Relaxed structures from a DFT study of these cases:
- N on O's site with added H near the interface of amorphous Al2O3 on bixbyite In2O3(001)
- N on O's site near the interface of amorphous Al2O3 on bixbyite In2O3(001)

They can include metastable forms and reference structures, such as a clean host or a free molecule. Learned potentials proposed many of the starting structures, and made any amorphous part.

A periodic cell (Al44In48NO137, charge +2, net moment 1 μB), relaxed in r2SCAN:
230
Lattice="10.1571 0 0 0 10.1571 0 0 0 26.5713" pbc="T T T"
O 6.526 4.056 0.092
O 1.988 4.542 0.265
O 3.898 9.476 0.326
In 2.694 7.778 0.924
In 0.228 9.84 1.037
In 7.896 2.707 1.087
In 0.101 4.976 1.055
In 7.614 7.764 1.117
In 5.308 0.581 1.221
In 2.72 2.798 1.209
In 5.357 5.441 1.23
O 9.329 1.251 2.064
O 1.211 6.449 2.121
O 6.322 9.107 2.112
O 4.218 4.042 2.207
O 4.017 6.801 2.313
O 9.085 8.67 2.445
O 1.733 9.176 2.384
O 3.677 1.345 2.517
O 8.755 4.145 2.456
O 6.801 6.349 2.501
O 6.521 1.754 2.598
O 1.387 3.642 2.66
In 7.837 0.131 3.284
In 2.666 5.257 3.278
In 9.984 2.684 3.639
In 0.49 7.773 3.613
In 5.526 7.769 3.632
In 4.929 2.682 3.724
In 2.674 0.162 3.946
In 7.801 5.234 4.02
O 4.014 8.732 4.734
O 8.747 1.276 4.837
O 1.354 1.708 4.789
O 6.445 3.692 4.799
O 9.117 6.82 4.775
O 6.802 9.204 4.83
O 3.662 4.149 4.88
O 1.74 6.361 4.863
O 4.106 1.344 5.247
O 9.21 4.04 5.235
O 6.326 6.449 5.213
O 1.26 9.115 5.178
In 0.163 0.503 6.163
In 2.687 2.709 6.167
In 7.773 2.703 6.172
In 5.222 4.907 6.188
In 0.161 5.601 6.173
In 2.676 7.789 6.173
In 7.766 7.787 6.159
In 5.231 9.97 6.159
O 9.206 9.126 7.15
O 6.332 1.367 7.154
O 1.268 4.066 7.166
O 4.104 6.44 7.168
O 1.719 1.294 7.531
O 6.79 4.129 7.536
O 8.738 6.371 7.532
O 3.648 9.202 7.526
O 9.104 1.74 7.59
O 4.011 3.662 7.648
O 1.352 6.836 7.64
O 6.427 8.755 7.593
In 7.77 0.172 8.318
In 2.685 5.246 8.371
In 0.459 2.746 8.673
In 5.567 2.717 8.711
In 4.898 7.77 8.681
In 9.951 7.789 8.715
In 2.665 0.176 9.046
In 7.756 5.257 9.047
O 6.423 6.822 9.838
O 6.847 1.307 9.889
O 4.03 1.715 9.925
O 9.095 3.692 9.852
O 3.663 6.338 9.938
O 1.319 8.768 9.92
O 8.693 9.218 9.899
O 1.699 4.172 9.953
O 1.169 1.413 10.223
O 6.329 4.063 10.296
O 9.195 6.454 10.309
O 4.114 9.12 10.259
In 5.322 0.464 11.127
In 2.611 2.71 11.245
In 2.713 7.78 11.189
In 0.047 10.079 11.179
In 7.747 2.748 11.258
In 0.126 4.922 11.26
In 5.238 5.597 11.266
In 7.764 7.774 11.264
O 4.104 3.973 12.229
O 6.34 9.132 12.204
O 1.243 6.573 12.307
O 2.089 9.902 12.329
O 9.12 1.403 12.362
N 2.87 0.863 12.623
O 6.27 1.785 12.589
O 8.711 4.151 12.621
O 6.764 6.39 12.618
O 9.243 8.772 12.607
O 1.327 3.744 12.719
O 3.998 6.887 12.672
In 7.716 0.102 13.405
In 2.669 5.338 13.423
In 9.97 2.795 13.893
In 5.018 2.91 13.874
In 0.322 7.601 13.942
In 5.481 7.753 13.947
In 7.818 5.324 14.15
In 2.474 0.117 14.619
O 3.727 4.271 14.84
O 8.778 7 14.92
O 6.92 9.018 14.893
O 4.119 9.042 15.045
O 6.706 3.596 15.098
O 1.89 6.543 15.121
O 0.785 9.226 15.126
O 8.587 1.162 15.177
O 5.662 1.323 15.209
O 0.993 1.616 15.189
O 9.316 4.208 15.309
O 6.006 6.112 15.261
Al 7.168 1.996 15.797
Al 7.935 8.136 15.987
Al 4.763 0.133 16.134
Al 9.987 0.292 16.095
Al 6.079 4.76 16.338
O 3.27 1.115 16.392
Al 3.155 4.692 16.438
O 1.569 3.912 16.456
Al 1.834 2.111 16.81
Al 10.129 4.724 16.759
Al 1.697 7.06 16.81
O 9.1 9.087 16.945
O 4.695 3.965 17.144
O 0.083 6.437 17.244
O 7.516 4.846 17.422
O 7.039 7.559 17.358
O 7.268 2.041 17.545
O 0.56 1.081 17.58
O 2.928 6.015 17.607
O 5.616 9.868 17.572
O 1.483 8.453 17.908
O 9.752 3.872 18.343
Al 7.621 6.306 18.425
Al 9.863 8.157 18.36
O 2.451 2.802 18.473
Al 7.997 3.394 18.473
Al 4.194 3.136 18.632
Al 5.859 8.261 18.592
Al 6.517 0.779 18.731
O 4.134 7.962 18.921
Al 0.749 0.709 19.321
Al 2.597 8.705 19.29
O 5.001 1.734 19.377
Al 1.093 3.593 19.398
Al 3.39 6.202 19.441
O 6.208 6.559 19.389
O 8.913 6.969 19.454
O 6.826 9.377 19.609
O 9.767 9.516 19.619
O 2.455 0.247 19.728
O 6.896 3.88 19.721
O 4.293 4.537 19.672
O 7.729 1.445 19.994
O 0.328 2.194 20.214
O 1.885 4.901 20.237
O 2.095 7.323 20.243
Al 5.968 5.303 20.613
Al 8.248 9.822 20.674
Al 3.96 0.979 20.792
Al 6.528 2.551 20.942
O 4.303 6.281 21.192
Al 8.593 6.788 21.271
O 3.13 2.465 21.5
Al 3.733 4.218 21.451
Al 9.324 2.273 21.629
Al 1.675 6.177 21.63
O 5.577 1.212 21.735
O 7.341 5.667 21.72
O 5.479 3.94 21.804
O 7.917 8.37 21.803
O 3.755 9.501 21.759
O 9.188 0.534 22.013
O 10.074 6.116 22.001
O 7.803 2.951 22.099
Al 4.016 7.729 22.2
O 0.194 3.405 22.533
O 2.533 4.678 22.683
Al 1.871 2.86 22.835
O 2.414 7.365 22.833
O 1.507 0.978 22.925
Al 6.97 4.23 23.1
Al 2.947 10.156 23.195
Al 0.029 0.069 23.4
Al 9.978 4.968 23.417
Al 6.968 8.294 23.354
Al 5.756 1.18 23.488
O 5.243 7.747 23.482
O 0.128 8.564 23.936
O 6.929 10.021 23.977
O 4.124 0.928 24.105
O 6.194 2.732 24.153
O 8.454 4.665 24.172
O 6.146 5.401 24.152
O 7.974 7.363 24.431
Al 1.773 7.708 24.527
O 1.715 3.151 24.608
O 0.886 5.88 24.554
O 2.508 9.357 24.645
O 9.522 1.064 24.767
Al 4.859 6.368 24.882
Al 2.366 4.887 25.154
O 4.146 4.598 25.313
Al 7.504 5.783 25.272
Al 7.955 0.363 25.367
O 3.159 6.816 25.42
Al 9.469 7.77 25.386
Al 0.501 2.259 25.563
Al 5.303 3.278 25.568
Al 3.249 0.481 25.739
O 6.043 6.75 26.276
O 0.9 8.076 26.307
O 8.635 9.154 26.291
O 4.249 2.017 26.415
O 1.619 1.175 26.516
O 6.965 1.19 26.497
O 9.622 3.238 26.539
O 8.814 6.343 26.538

A periodic cell (Al44In48NO137, charge +1), relaxed in r2SCAN:
230
Lattice="10.1571 0 0 0 10.1571 0 0 0 26.5713" pbc="T T T"
O 6.515 4.065 0.092
O 1.976 4.537 0.258
O 3.898 9.49 0.327
In 2.694 7.789 0.931
In 0.227 9.849 1.042
In 7.892 2.719 1.095
In 0.1 4.985 1.062
In 7.615 7.776 1.126
In 5.306 0.593 1.228
In 2.72 2.807 1.217
In 5.363 5.456 1.244
O 9.332 1.263 2.067
O 1.216 6.461 2.12
O 6.327 9.12 2.117
O 4.22 4.052 2.205
O 4.024 6.814 2.319
O 9.091 8.68 2.448
O 1.739 9.192 2.386
O 3.683 1.361 2.522
O 8.756 4.157 2.463
O 6.81 6.36 2.51
O 6.524 1.766 2.602
O 1.389 3.661 2.662
In 7.846 0.146 3.296
In 2.674 5.271 3.288
In 0.502 7.789 3.623
In 5.541 7.783 3.649
In 4.939 2.702 3.736
In 9.994 2.699 3.653
In 2.685 0.18 3.961
In 7.817 5.252 4.04
O 4.028 8.754 4.725
O 8.764 1.293 4.842
O 1.372 1.731 4.796
O 6.463 3.706 4.806
O 9.132 6.839 4.787
O 6.821 9.216 4.837
O 3.68 4.171 4.88
O 1.754 6.383 4.861
O 9.231 4.059 5.244
O 6.348 6.468 5.226
O 1.269 9.135 5.179
O 4.127 1.365 5.253
In 0.179 0.523 6.184
In 2.709 2.738 6.186
In 7.795 2.718 6.194
In 5.242 4.926 6.207
In 0.183 5.622 6.197
In 2.697 7.809 6.178
In 7.793 7.81 6.19
In 5.26 9.995 6.175
O 6.368 1.382 7.166
O 1.296 4.091 7.18
O 4.127 6.466 7.174
O 9.228 9.149 7.177
O 1.74 1.314 7.525
O 6.824 4.153 7.539
O 3.674 9.227 7.49
O 9.129 1.758 7.606
O 4.042 3.705 7.647
O 8.772 6.398 7.551
O 1.373 6.857 7.631
O 6.46 8.78 7.606
In 7.804 0.186 8.386
In 2.712 5.293 8.409
In 5.596 2.733 8.721
In 0.493 2.76 8.689
In 4.924 7.791 8.692
In 10.002 7.826 8.754
In 2.705 0.189 9.03
In 7.796 5.274 9.063
O 6.468 6.842 9.831
O 6.837 1.311 9.919
O 4.046 1.756 9.853
O 9.124 3.7 9.857
O 1.388 8.788 9.891
O 1.725 4.201 9.961
O 3.673 6.409 9.974
O 8.785 9.262 9.966
O 1.225 1.44 10.227
O 4.196 9.157 10.188
O 6.374 4.079 10.294
O 9.239 6.47 10.328
In 5.253 0.5 11.201
In 2.661 2.699 11.22
In 5.271 5.616 11.247
In 7.779 2.732 11.26
In 0.154 4.918 11.275
In 7.806 7.81 11.268
In 2.799 7.943 11.306
In 0.229 10.078 11.31
O 4.151 3.95 12.177
O 6.359 9.136 12.205
O 3.283 0.852 12.404
O 9.147 1.393 12.378
O 1.271 6.543 12.365
N 2.22 9.834 12.459
O 6.325 1.798 12.612
O 8.751 4.135 12.625
O 6.824 6.389 12.598
O 1.358 3.673 12.701
O 4.06 6.843 12.681
O 9.288 8.775 12.684
In 2.733 5.275 13.342
In 7.723 0.108 13.406
In 10.004 2.747 13.899
In 4.998 2.837 13.872
In 0.311 7.53 13.944
In 5.526 7.739 13.927
In 7.81 5.273 14.142
In 2.456 10.08 14.528
O 3.704 4.174 14.791
O 8.784 6.941 14.94
O 6.958 8.986 14.883
O 0.99 1.417 15.13
O 6.696 3.563 15.107
O 4.162 8.974 15.061
O 8.61 1.101 15.213
O 5.699 1.27 15.205
O 6.011 6.086 15.225
O 2.057 6.285 15.233
O 9.317 4.161 15.31
O 0.957 8.869 15.431
Al 7.19 1.969 15.799
Al 7.93 8.093 15.993
Al 4.76 0.104 16.113
Al 10.023 0.196 16.128
O 3.257 1.063 16.284
Al 6.026 4.742 16.311
Al 3.018 4.873 16.284
O 1.55 3.846 16.423
Al 10.151 4.734 16.736
Al 1.652 7.209 16.743
Al 1.857 2.069 16.758
O 9.07 9.059 16.973
O 4.601 4.055 17.1
O 0.074 6.463 17.208
O 7.465 4.854 17.407
O 6.994 7.556 17.357
O 0.572 1.06 17.564
O 7.259 2.046 17.552
O 2.834 6.073 17.633
O 5.581 9.878 17.585
O 1.441 8.475 18.014
O 9.737 3.896 18.326
Al 7.979 3.426 18.445
Al 7.578 6.303 18.421
Al 9.84 8.14 18.395
O 2.428 2.761 18.461
Al 4.151 3.184 18.571
Al 5.829 8.272 18.601
Al 6.489 0.796 18.732
O 4.111 7.973 18.958
Al 0.736 0.702 19.309
O 4.981 1.785 19.363
Al 1.079 3.582 19.366
Al 3.329 6.195 19.412
O 6.194 6.583 19.413
Al 2.58 8.707 19.354
O 8.885 6.95 19.456
O 6.798 9.39 19.614
O 9.73 9.525 19.634
O 6.9 3.904 19.721
O 4.27 4.552 19.657
O 2.439 0.259 19.758
O 7.702 1.448 20.012
O 0.298 2.193 20.194
O 1.863 4.886 20.237
O 2.082 7.318 20.295
Al 5.936 5.314 20.614
Al 8.218 9.833 20.677
Al 3.933 1.005 20.775
Al 6.496 2.567 20.927
O 4.279 6.263 21.209
Al 8.566 6.784 21.273
Al 3.7 4.234 21.432
O 3.104 2.477 21.503
Al 9.286 2.276 21.603
Al 1.658 6.166 21.65
O 5.546 1.222 21.727
O 7.31 5.672 21.735
O 5.45 3.943 21.795
O 7.896 8.371 21.805
O 3.74 9.498 21.76
O 9.162 0.543 22.021
O 10.05 6.114 22.008
O 7.771 2.957 22.098
Al 3.994 7.722 22.198
O 0.163 3.398 22.525
O 2.5 4.681 22.683
Al 1.843 2.86 22.823
O 1.494 0.976 22.925
O 2.402 7.36 22.858
Al 6.948 4.24 23.093
Al 2.936 0 23.194
Al 0.012 0.079 23.399
Al 9.959 4.962 23.418
Al 6.949 8.297 23.354
Al 5.739 1.191 23.477
O 5.224 7.749 23.485
O 0.115 8.574 23.941
O 6.91 10.029 23.978
O 4.112 0.932 24.105
O 6.177 2.739 24.152
O 8.435 4.668 24.175
O 6.13 5.403 24.161
O 7.958 7.37 24.434
Al 1.762 7.718 24.541
O 1.692 3.152 24.599
O 0.867 5.879 24.559
O 2.498 9.367 24.653
O 9.509 1.069 24.773
Al 4.842 6.374 24.885
Al 2.345 4.882 25.145
O 4.125 4.603 25.296
Al 7.49 5.788 25.275
Al 7.941 0.37 25.367
O 3.147 6.828 25.439
Al 9.455 7.778 25.387
Al 0.489 2.264 25.567
Al 5.29 3.293 25.564
Al 3.245 0.492 25.739
O 6.031 6.757 26.28
O 0.888 8.083 26.311
O 8.622 9.162 26.293
O 4.243 2.029 26.415
O 1.613 1.185 26.519
O 6.96 1.201 26.502
O 9.613 3.249 26.541
O 8.803 6.351 26.54

A periodic cell (Al44In48NO137, charge +3, net moment 2 μB), relaxed in HSE06:
230
Lattice="10.1571 0 0 0 10.1571 0 0 0 26.5713" pbc="T T T"
O 6.489 4.022 0.146
O 1.981 4.522 0.277
O 3.896 9.494 0.349
In 2.706 7.793 0.934
In 7.899 2.706 1.095
In 0.104 4.975 1.063
In 7.63 7.773 1.13
In 0.236 9.85 1.054
In 5.318 0.585 1.226
In 2.733 2.801 1.226
In 5.374 5.446 1.253
O 9.337 1.256 2.085
O 1.215 6.442 2.139
O 6.335 9.11 2.12
O 4.217 4.06 2.228
O 4.024 6.809 2.323
O 1.735 9.182 2.4
O 3.69 1.355 2.534
O 8.768 4.146 2.465
O 6.812 6.362 2.512
O 9.093 8.681 2.461
O 6.524 1.748 2.613
O 1.408 3.637 2.685
In 7.846 0.142 3.288
In 2.669 5.262 3.286
In 9.999 2.689 3.642
In 0.501 7.781 3.612
In 5.536 7.782 3.631
In 4.939 2.693 3.725
In 2.684 0.174 3.949
In 7.817 5.244 4.017
O 4.033 8.752 4.745
O 8.765 1.285 4.847
O 1.367 1.715 4.82
O 6.456 3.705 4.801
O 9.133 6.827 4.782
O 6.816 9.217 4.839
O 3.676 4.161 4.898
O 1.753 6.376 4.88
O 9.22 4.054 5.237
O 6.345 6.463 5.215
O 1.276 9.13 5.185
O 4.117 1.359 5.26
In 7.782 7.799 6.149
In 5.247 9.987 6.149
In 0.178 0.514 6.163
In 2.704 2.721 6.171
In 7.792 2.717 6.158
In 5.239 4.923 6.173
In 0.173 5.614 6.165
In 2.69 7.815 6.165
O 6.351 1.383 7.153
O 1.281 4.084 7.163
O 4.122 6.462 7.159
O 9.225 9.14 7.156
O 6.806 4.145 7.53
O 8.765 6.391 7.536
O 3.665 9.22 7.546
O 1.727 1.315 7.584
O 9.124 1.753 7.593
O 6.444 8.775 7.588
O 4.026 3.678 7.66
O 1.374 6.879 7.661
In 7.786 0.189 8.29
In 2.703 5.276 8.321
In 5.598 2.739 8.691
In 0.472 2.757 8.668
In 4.921 7.787 8.662
In 9.966 7.807 8.713
In 7.778 5.268 9.027
In 2.702 0.197 9.067
O 6.441 6.835 9.826
O 6.878 1.329 9.873
O 4.06 1.746 9.95
O 9.115 3.697 9.855
O 1.683 4.243 9.908
O 3.698 6.327 9.92
O 8.711 9.237 9.88
O 1.34 8.82 10.026
O 1.248 1.446 10.324
O 6.355 4.078 10.286
O 9.208 6.469 10.303
O 4.124 9.13 10.276
In 5.389 0.464 11.096
In 2.675 2.877 11.134
In 5.274 5.61 11.248
In 2.742 7.721 11.154
In 7.778 7.778 11.246
In 0.002 10.118 11.154
In 7.756 2.766 11.259
In 0.122 4.931 11.253
O 4.131 4.002 12.229
O 6.385 9.142 12.189
O 1.256 6.553 12.307
O 9.124 1.404 12.372
O 3.289 0.914 12.52
N 2.456 0.003 12.63
O 6.29 1.799 12.582
O 8.743 4.153 12.614
O 6.778 6.386 12.605
O 9.266 8.778 12.58
O 1.375 3.726 12.683
O 4.005 6.886 12.669
In 7.728 0.098 13.415
In 2.677 5.356 13.457
In 10.024 2.78 13.874
In 5.033 2.923 13.866
In 0.249 7.532 13.921
In 5.51 7.723 13.934
In 7.803 5.282 14.144
O 3.705 4.245 14.848
O 8.724 6.965 14.908
O 6.916 9.002 14.884
In 2.361 10.02 14.878
O 4.147 9.036 15.028
O 6.692 3.594 15.1
O 1.855 6.609 15.097
O 0.576 9.179 15.114
O 8.551 1.153 15.187
O 5.639 1.337 15.203
O 0.999 1.542 15.171
O 5.992 6.077 15.236
O 9.308 4.154 15.28
Al 7.145 2 15.806
Al 7.906 8.104 15.998
Al 4.79 0.124 16.125
Al 9.889 0.283 16.128
O 3.243 1.034 16.4
O 1.54 3.862 16.416
Al 6.074 4.757 16.353
Al 3.149 4.6 16.474
Al 1.813 2.072 16.804
Al 10.084 4.654 16.755
Al 1.642 6.963 16.831
O 9.035 9.07 16.988
O 4.702 3.925 17.152
O 0.033 6.36 17.222
O 7.515 4.817 17.429
O 7.002 7.509 17.351
O 7.248 2.022 17.548
O 0.544 1.046 17.577
O 2.895 5.946 17.598
O 5.622 9.849 17.565
O 1.451 8.393 17.89
O 9.737 3.813 18.337
O 2.45 2.797 18.438
Al 7.619 6.281 18.434
Al 9.832 8.163 18.385
Al 7.979 3.355 18.497
Al 5.849 8.233 18.6
Al 6.502 0.761 18.742
Al 4.196 3.114 18.656
O 4.117 7.921 18.885
Al 0.746 0.694 19.335
Al 2.587 8.674 19.269
O 4.981 1.7 19.377
Al 1.089 3.578 19.392
O 6.213 6.547 19.402
Al 3.359 6.166 19.451
O 8.907 6.963 19.455
O 6.817 9.363 19.611
O 9.758 9.512 19.628
O 2.446 0.215 19.71
O 6.88 3.868 19.729
O 4.285 4.518 19.682
O 7.716 1.441 19.99
O 0.333 2.182 20.217
O 1.87 4.907 20.199
O 2.094 7.314 20.246
Al 5.966 5.301 20.632
Al 8.238 9.817 20.684
Al 3.962 0.963 20.808
Al 6.531 2.55 20.963
O 4.296 6.271 21.19
Al 8.594 6.784 21.284
O 3.13 2.453 21.496
Al 3.743 4.201 21.458
Al 9.331 2.266 21.644
Al 1.681 6.165 21.635
O 5.577 1.214 21.746
O 7.346 5.659 21.725
O 5.483 3.938 21.817
O 7.913 8.367 21.808
O 3.753 9.5 21.769
O 9.193 0.529 22.016
O 10.08 6.112 22.002
O 7.809 2.946 22.109
Al 4.015 7.719 22.207
O 0.194 3.404 22.532
O 2.518 4.667 22.648
Al 1.867 2.858 22.836
O 2.419 7.355 22.84
O 1.511 0.978 22.935
Al 6.984 4.23 23.118
Al 2.951 0 23.209
Al 0.034 0.072 23.413
Al 9.997 4.97 23.422
Al 6.965 8.305 23.362
Al 5.755 1.188 23.502
O 5.249 7.737 23.48
O 0.143 8.571 23.953
O 6.927 10.03 23.988
O 4.124 0.934 24.116
O 6.198 2.736 24.168
O 8.469 4.687 24.176
O 6.163 5.401 24.171
O 7.984 7.396 24.442
Al 1.786 7.705 24.538
O 1.704 3.163 24.606
O 0.908 5.88 24.558
O 2.522 9.356 24.657
O 9.524 1.069 24.773
Al 4.865 6.357 24.898
Al 2.364 4.886 25.178
O 4.141 4.598 25.295
Al 7.524 5.824 25.261
Al 7.96 0.367 25.376
O 3.169 6.818 25.447
Al 9.483 7.794 25.403
Al 0.503 2.268 25.574
Al 5.297 3.282 25.58
Al 3.249 0.487 25.752
O 6.056 6.737 26.29
O 0.913 8.086 26.327
O 8.649 9.168 26.312
O 4.245 2.019 26.428
O 1.617 1.184 26.529
O 6.976 1.183 26.516
O 8.823 6.361 26.544
O 9.62 3.239 26.555

A periodic cell (Al44In48NO137, charge +2, net moment 1 μB), relaxed in HSE06:
230
Lattice="10.1571 0 0 0 10.1571 0 0 0 26.5713" pbc="T T T"
O 6.481 4.025 0.144
O 1.968 4.52 0.262
O 3.89 9.498 0.347
In 2.699 7.795 0.934
In 7.89 2.71 1.1
In 0.099 4.976 1.06
In 7.623 7.776 1.131
In 0.227 9.851 1.054
In 5.308 0.59 1.23
In 2.726 2.808 1.222
In 5.368 5.45 1.253
O 9.331 1.26 2.084
O 1.209 6.448 2.132
O 6.331 9.116 2.118
O 4.21 4.063 2.221
O 4.021 6.812 2.32
O 1.73 9.188 2.396
O 3.683 1.364 2.532
O 8.761 4.152 2.466
O 6.808 6.365 2.513
O 9.088 8.685 2.459
O 6.517 1.754 2.613
O 1.398 3.648 2.676
In 7.843 0.149 3.293
In 2.665 5.269 3.285
In 9.995 2.698 3.647
In 0.499 7.787 3.615
In 5.537 7.788 3.635
In 4.934 2.705 3.729
In 2.679 0.185 3.953
In 7.816 5.253 4.027
O 4.029 8.762 4.724
O 8.764 1.297 4.846
O 1.367 1.732 4.817
O 6.457 3.715 4.8
O 9.131 6.836 4.787
O 6.816 9.222 4.834
O 3.675 4.175 4.888
O 1.75 6.387 4.87
O 9.225 4.066 5.239
O 6.346 6.474 5.218
O 1.269 9.142 5.177
O 4.114 1.375 5.256
In 5.247 9.999 6.147
In 0.178 0.528 6.172
In 2.704 2.745 6.18
In 7.795 2.729 6.168
In 5.237 4.935 6.182
In 0.178 5.626 6.18
In 2.69 7.822 6.16
In 7.787 7.811 6.163
O 6.357 1.394 7.144
O 1.29 4.103 7.179
O 4.119 6.474 7.165
O 9.227 9.153 7.162
O 6.819 4.16 7.526
O 8.773 6.405 7.546
O 3.658 9.235 7.49
O 1.725 1.332 7.566
O 9.128 1.766 7.599
O 4.035 3.719 7.646
O 1.373 6.883 7.646
O 6.446 8.787 7.579
In 7.781 0.199 8.307
In 2.709 5.308 8.374
In 0.485 2.771 8.68
In 5.6 2.755 8.688
In 4.922 7.796 8.659
In 9.987 7.82 8.729
In 2.717 0.204 9.034
In 7.791 5.278 9.04
O 6.452 6.836 9.813
O 6.871 1.344 9.877
O 4.055 1.774 9.857
O 9.13 3.715 9.855
O 1.708 4.227 9.931
O 8.713 9.241 9.886
O 3.667 6.411 9.963
O 1.351 8.833 9.991
O 4.194 9.163 10.163
O 1.249 1.441 10.306
O 6.369 4.093 10.278
O 9.234 6.484 10.326
In 5.341 0.495 11.112
In 0.025 10.117 11.149
In 2.691 2.799 11.157
In 5.265 5.623 11.236
In 7.767 7.79 11.248
In 7.769 2.773 11.253
In 0.15 4.939 11.267
In 2.819 7.924 11.27
O 4.151 3.976 12.178
O 6.378 9.152 12.172
O 3.474 0.815 12.388
O 9.139 1.407 12.361
O 1.277 6.574 12.408
O 6.334 1.809 12.585
O 8.758 4.154 12.614
O 6.797 6.386 12.597
O 9.272 8.811 12.589
N 2.654 9.917 12.588
O 1.375 3.702 12.669
O 4.042 6.86 12.682
In 7.699 0.121 13.403
In 2.732 5.298 13.395
In 5.01 2.834 13.858
In 10.024 2.772 13.874
In 0.225 7.569 13.895
In 5.505 7.719 13.959
In 7.792 5.259 14.142
In 2.414 10.078 14.684
O 3.68 4.114 14.785
O 8.76 6.932 14.915
O 6.962 8.961 14.855
O 0.977 1.484 15.143
O 6.684 3.553 15.102
O 4.155 8.972 15.085
O 8.574 1.104 15.192
O 5.681 1.263 15.194
O 5.997 6.051 15.223
O 0.762 9.017 15.241
O 9.303 4.139 15.287
O 2.154 6.277 15.32
Al 7.166 1.964 15.805
Al 7.924 8.082 15.993
Al 4.766 0.099 16.13
Al 9.961 0.227 16.107
O 3.245 1.046 16.324
Al 6.038 4.722 16.332
Al 3.044 4.805 16.309
O 1.537 3.833 16.431
Al 10.112 4.661 16.743
Al 1.837 2.068 16.785
Al 1.674 6.994 16.892
O 9.055 9.052 16.971
O 4.613 4.014 17.106
O 0.045 6.38 17.197
O 7.477 4.822 17.419
O 6.996 7.524 17.351
O 0.564 1.031 17.56
O 7.245 2.028 17.552
O 5.597 9.859 17.584
O 2.849 5.936 17.727
O 1.44 8.397 17.968
O 9.73 3.844 18.338
Al 7.592 6.281 18.427
Al 9.822 8.164 18.391
O 2.422 2.751 18.47
Al 7.972 3.382 18.476
Al 4.15 3.165 18.596
Al 5.837 8.249 18.605
Al 6.48 0.78 18.745
O 4.113 7.944 18.933
Al 0.743 0.701 19.316
Al 2.579 8.672 19.33
O 4.966 1.752 19.363
Al 1.084 3.575 19.39
O 6.202 6.559 19.41
O 8.892 6.956 19.45
Al 3.364 6.167 19.474
O 6.806 9.376 19.613
O 9.74 9.525 19.627
O 2.436 0.22 19.739
O 6.897 3.886 19.735
O 4.287 4.519 19.689
O 7.698 1.443 20.005
O 0.305 2.182 20.208
O 1.875 4.864 20.269
O 2.096 7.299 20.296
Al 5.95 5.299 20.629
Al 8.225 9.827 20.68
Al 3.938 0.985 20.788
Al 6.509 2.559 20.951
O 4.292 6.263 21.21
Al 8.577 6.781 21.277
O 3.11 2.452 21.516
Al 3.714 4.2 21.454
Al 9.306 2.268 21.629
O 5.553 1.218 21.735
O 7.327 5.664 21.734
Al 1.672 6.151 21.664
O 5.466 3.936 21.818
O 7.903 8.367 21.805
O 3.74 9.497 21.771
O 9.174 0.532 22.021
O 10.062 6.111 22.009
O 7.787 2.946 22.112
Al 4 7.719 22.209
O 0.176 3.399 22.534
O 2.522 4.662 22.699
Al 1.849 2.852 22.84
O 1.496 0.973 22.939
O 2.414 7.348 22.864
Al 6.962 4.232 23.111
Al 2.941 0.002 23.206
Al 0.018 0.074 23.411
Al 9.973 4.965 23.423
Al 6.953 8.305 23.356
Al 5.74 1.192 23.489
O 5.237 7.74 23.484
O 0.131 8.573 23.954
O 6.913 10.032 23.984
O 4.114 0.934 24.116
O 6.182 2.735 24.169
O 8.448 4.684 24.179
O 6.145 5.4 24.175
O 7.97 7.396 24.44
Al 1.776 7.71 24.549
O 1.688 3.148 24.611
O 0.887 5.875 24.559
O 2.511 9.361 24.659
O 9.51 1.066 24.778
Al 4.85 6.362 24.898
Al 2.349 4.872 25.154
O 4.129 4.601 25.303
Al 7.508 5.824 25.261
Al 7.943 0.367 25.375
Al 9.47 7.793 25.4
O 3.159 6.826 25.456
Al 0.488 2.262 25.579
Al 5.287 3.286 25.579
Al 3.241 0.49 25.75
O 6.045 6.741 26.289
O 0.9 8.087 26.325
O 8.635 9.168 26.309
O 4.235 2.022 26.427
O 1.606 1.182 26.534
O 6.966 1.185 26.519
O 8.811 6.362 26.542
O 9.607 3.239 26.555
